Relaxed point defects in Ti3Si2 (P63mc)

Each is one defect in a periodic cell, named by the atoms that it adds and removes. Nearby atoms may have rearranged, and its site needn't be the most stable one. Unless it was free, the lattice is the bulk crystal's, which may come from another functional.

One interstitial N atom (NSi40Ti60), relaxed in LDA with the lattice free:
101
Lattice="0 0 -10.1861 -6.4188 -11.1177 0 -6.4188 11.1177 0" pbc="T T T"
Ti -6.404 -9.373 -8.971
Si -6.404 -6.646 -8.953
Si -8.955 -2.226 -8.953
Si -3.852 -2.226 -8.953
Ti -11.318 -0.862 -8.971
Ti -1.489 -0.862 -8.971
Ti -8.116 2.724 -8.999
Ti -4.691 2.724 -8.999
Ti -6.404 5.69 -8.999
Si -6.404 0.823 -8.913
Si -10.308 1.458 -8.858
Si -2.499 1.458 -8.858
Si -8.906 5.158 -8.913
Si -3.901 5.158 -8.913
Si -6.404 8.221 -8.858
Ti -8.102 -4.68 -8.822
Ti -4.705 -4.68 -8.822
Ti -6.404 -1.738 -8.822
Si -6.404 3.713 -7.655
Ti -8.535 -7.385 -7.636
Ti -4.272 -7.385 -7.636
Ti -10.662 -3.702 -7.636
Ti -2.146 -3.702 -7.636
Ti -8.53 -0.01 -7.636
Ti -4.277 -0.01 -7.636
Si -6.404 -8.256 -6.39
Ti -6.404 -5.698 -6.433
Ti -8.135 -2.7 -6.433
Ti -4.672 -2.7 -6.433
Si -10.35 -1.421 -6.39
Si -2.457 -1.421 -6.39
Ti -11.239 0.921 -6.351
Ti -1.569 0.921 -6.351
Si -8.935 2.251 -6.429
Si -3.873 2.251 -6.429
Si -6.404 6.635 -6.429
Ti -6.404 9.296 -6.351
Si -8.896 -5.138 -6.302
Si -3.911 -5.138 -6.302
Si -6.404 -0.821 -6.302
Ti -6.404 1.744 -6.31
Ti -8.109 4.697 -6.31
Ti -4.698 4.697 -6.31
Ti -8.539 -7.428 -5.094
Ti -10.701 -3.684 -5.094
Si -6.404 -3.699 -5.112
Ti -8.565 0.015 -5.094
Ti -4.242 0.015 -5.094
Ti -10.687 3.69 -5.094
Ti -8.525 7.433 -5.094
Ti -8.142 2.709 -3.904
Ti -4.665 2.709 -3.904
Ti -6.404 5.72 -3.904
Ti -6.404 -9.287 -3.828
Si -6.404 -6.627 -3.848
Si -8.939 -2.235 -3.848
Si -3.868 -2.235 -3.848
Ti -11.243 -0.905 -3.828
Ti -1.564 -0.905 -3.828
Si -6.404 0.83 -3.804
Si -10.351 1.434 -3.776
Si -2.456 1.434 -3.776
Si -8.9 5.154 -3.804
Si -3.907 5.154 -3.804
Si -6.404 8.271 -3.776
Ti -8.099 -4.678 -3.734
Ti -4.709 -4.678 -3.734
Ti -6.404 -1.742 -3.734
Ti -8.545 -7.394 -2.55
Ti -10.674 -3.706 -2.55
Ti -8.533 0.003 -2.55
Ti -4.274 0.003 -2.55
Ti -10.681 3.723 -2.55
Si -6.404 3.713 -2.6
Ti -8.552 7.412 -2.55
Si -6.404 -8.21 -1.304
Ti -6.404 -5.681 -1.343
Ti -8.12 -2.708 -1.343
Ti -4.687 -2.708 -1.343
Si -10.31 -1.444 -1.304
Si -2.497 -1.444 -1.304
Si -8.952 2.241 -1.32
Si -3.855 2.241 -1.32
Si -6.404 6.655 -1.32
Si -8.908 -5.145 -1.208
Si -3.899 -5.145 -1.208
Si -6.404 -0.807 -1.208
Ti -11.317 0.876 -1.214
Ti -1.49 0.876 -1.214
Ti -6.404 1.763 -1.219
Ti -8.092 4.688 -1.219
Ti -4.715 4.688 -1.219
Ti -6.404 9.386 -1.214
Ti -8.533 -7.439 -0.002
Ti -10.707 -3.673 -0.002
Si -6.404 -3.699 0
N -12.822 0.007 -0.001
Ti -8.578 0.015 -0.002
Ti -4.229 0.015 -0.002
Ti -10.693 3.678 -0.002
Ti -8.519 7.445 -0.002
